Relaxed point defects in GeSi2 (C2221)

Each is one defect in a periodic cell, named by the atoms that it adds and removes. Nearby atoms may have rearranged, and its site needn't be the most stable one. Unless it was free, the lattice is the bulk crystal's, which may come from another functional.

One interstitial Si atom (Ge16Si33, charge -1, atomic moments summing to 0.4 μB), loosely relaxed in r2SCAN+rVV10:
49
Lattice="5.543 -9.4772 0 5.543 9.4772 0 5.543 0 10.2843" pbc="T T T"
Si 7.501 1.168 0.416
Si 4.739 5.869 0.427
Si 4.74 -3.685 0.453
Si 1.926 1.044 0.518
Ge 2.807 -2.56 1.309
Ge 8.313 -2.547 1.272
Ge 5.551 2.23 1.281
Si 6.386 -3.694 2.123
Si 9.18 1.079 2.13
Si 6.37 5.865 2.146
Si 3.638 1.144 2.182
Si 11.541 1.408 2.475
Si 3.622 -1.05 3.002
Si 9.093 -1.089 2.99
Si 6.385 3.693 2.991
Si 6.397 -5.829 3.066
Ge 5.561 -2.187 3.846
Ge 8.384 -6.825 3.92
Ge 11.087 -2.131 3.857
Ge 8.334 2.599 3.852
Si 7.49 -1.074 4.708
Si 4.794 3.711 4.724
Si 10.259 3.708 4.715
Si 7.502 8.447 4.677
Si 13.027 1.132 5.544
Si 10.308 -3.608 5.595
Si 7.51 1.105 5.565
Si 10.259 5.87 5.584
Ge 8.33 -2.549 6.435
Ge 5.556 2.205 6.423
Ge 11.043 2.19 6.412
Ge 8.345 7.008 6.435
Si 9.123 -8.332 7.288
Si 6.355 -3.62 7.271
Si 11.963 -3.603 7.284
Si 9.108 1.099 7.314
Si 11.906 -5.776 8.107
Si 11.777 3.697 8.108
Si 9.153 -1.084 8.151
Si 14.709 -1.012 8.173
Ge 13.751 2.675 8.924
Ge 11.11 -2.178 9.033
Ge 11.12 7.338 9.002
Ge 8.262 2.568 9.055
Si 10.189 -5.781 9.706
Si 7.552 -1.095 9.87
Si 13.048 -1.024 9.855
Si 10.207 3.698 9.854
Ge 10.56 -8.144 10.266

Ge in place of one Si atom (Ge17Si31, charge -2), loosely relaxed in r2SCAN+rVV10:
48
Lattice="5.543 -9.4772 0 5.543 9.4772 0 5.543 0 10.2843" pbc="T T T"
Si 4.717 -3.649 0.408
Ge 1.931 1.087 0.414
Si 7.477 1.093 0.406
Si 4.71 5.822 0.414
Ge 5.481 -7.267 1.273
Ge 2.753 -2.549 1.255
Ge 8.289 -2.548 1.256
Ge 5.52 2.193 1.261
Si 6.353 -3.661 2.118
Si 9.101 1.081 2.123
Si 6.356 5.824 2.118
Si 3.609 1.074 2.152
Si 6.337 -5.82 2.99
Si 3.574 -1.088 2.99
Si 9.106 -1.08 2.984
Si 6.341 3.666 2.981
Ge 11.062 -2.183 3.842
Ge 8.296 -6.921 3.853
Ge 5.523 -2.198 3.85
Ge 8.284 2.555 3.852
Si 7.477 -1.088 4.675
Si 4.709 3.663 4.671
Si 10.248 3.651 4.677
Si 7.479 8.393 4.673
Si 7.474 1.083 5.55
Si 13.021 1.084 5.548
Si 10.262 -3.65 5.55
Si 10.25 5.818 5.554
Ge 8.291 -2.559 6.391
Ge 5.512 2.191 6.391
Ge 11.06 2.183 6.396
Ge 8.291 6.927 6.394
Si 9.119 1.077 7.249
Si 9.118 -8.395 7.254
Si 6.351 -3.667 7.253
Si 11.896 -3.654 7.261
Si 11.87 -5.814 8.116
Si 9.11 -1.085 8.114
Si 14.643 -1.075 8.122
Si 11.88 3.652 8.123
Ge 11.065 -2.183 8.984
Ge 8.296 2.573 8.951
Ge 13.836 2.552 8.983
Ge 11.044 7.279 8.975
Si 10.245 -5.813 9.811
Si 7.472 -1.122 9.791
Si 13.02 -1.079 9.818
Si 10.251 3.654 9.815

One interstitial Ge atom (Ge33Si64, charge +2), loosely relaxed in r2SCAN+rVV10:
97
Lattice="0 9.4772 -10.2843 0 -9.4772 -10.2843 -11.0859 9.4772 0" pbc="T T T"
Si -6.365 5.825 -20.142
Ge -8.321 6.891 -19.252
Si -1.929 1.06 -18.451
Si -4.729 5.825 -18.445
Si -4.711 3.66 -17.569
Si -7.504 8.383 -17.546
Ge -2.756 2.585 -16.715
Ge -11.084 7.296 -16.697
Ge -5.545 7.294 -16.716
Si -3.586 -1.09 -15.871
Si -6.347 3.644 -15.876
Si -0.796 3.644 -15.852
Si -9.137 8.388 -15.856
Si -0.824 -3.662 -14.981
Si -3.569 1.079 -15.004
Si -6.369 5.811 -14.998
Si -9.124 10.555 -14.979
Ge -5.525 2.169 -14.154
Ge -2.801 6.842 -14.205
Ge -2.774 -2.568 -14.143
Ge -8.316 6.901 -14.145
Ge -11.076 11.638 -14.131
Si -7.487 1.088 -13.308
Si -1.948 1.077 -13.296
Si -10.273 5.825 -13.292
Si -4.748 5.8 -13.29
Si -7.492 10.554 -13.284
Si -10.236 15.254 -13.34
Si -2.01 8.325 -12.467
Si -1.952 -1.092 -12.423
Si -4.717 3.636 -12.418
Si -10.261 3.659 -12.413
Si -7.5 8.381 -12.424
Si -10.257 13.112 -12.405
Ge -5.547 -2.162 -11.567
Ge -8.292 2.586 -11.598
Ge -2.763 2.56 -11.578
Ge -0.017 7.193 -11.572
Ge -11.083 7.307 -11.571
Ge -5.556 7.292 -11.578
Ge -8.303 12.035 -11.563
Si -0.819 -5.797 -10.725
Si -9.118 -1.098 -10.719
Si -3.586 -1.083 -10.728
Si -6.346 3.647 -10.72
Si -0.814 3.632 -10.72
Si -9.129 8.389 -10.728
Si -3.61 8.377 -10.719
Si -6.359 13.129 -10.72
Si -3.575 1.083 -9.852
Si -3.584 10.56 -9.86
Si -0.817 -3.638 -9.835
Si -9.08 1.127 -9.844
Si -6.356 5.813 -9.844
Si -0.84 5.779 -9.805
Si -9.122 10.553 -9.846
Ge -2.78 -2.566 -9.009
Ge -5.523 2.169 -9
Ge -8.302 6.918 -9.008
Ge -2.785 6.9 -8.996
Ge -11.075 11.637 -8.995
Ge -5.538 11.655 -8.994
Ge -11.039 2.282 -8.926
Si -1.949 1.081 -8.151
Si -10.257 5.852 -8.152
Si -7.488 10.554 -8.153
Si -7.459 1.077 -8.114
Si -4.732 5.814 -8.139
Si -10.28 15.288 -8.127
Si -1.956 -1.089 -7.29
Si -4.714 3.643 -7.265
Si -7.484 8.388 -7.283
Si -1.943 8.368 -7.277
Si -10.263 13.114 -7.268
Si -10.198 3.723 -7.196
Ge -0.001 -2.154 -6.434
Ge -8.283 2.561 -6.399
Ge -2.758 2.553 -6.419
Ge -5.539 7.306 -6.426
Ge -8.3 12.042 -6.44
Si -3.589 -1.098 -5.601
Si -6.335 3.646 -5.56
Si -0.813 3.648 -5.573
Si -9.126 8.395 -5.596
Si -0.804 -3.656 -4.728
Si -3.599 1.064 -4.713
Si -6.351 5.824 -4.706
Si -9.113 10.56 -4.72
Ge -8.309 6.918 -3.877
Ge -11.055 11.645 -3.852
Ge -5.535 2.155 -3.843
Si -1.935 1.084 -3.005
Si -4.729 5.831 -3.004
Si -7.494 8.396 -2.16
Si -4.737 3.659 -2.139
Ge -2.776 2.584 -1.288
Ge -0.569 0.361 -0.502
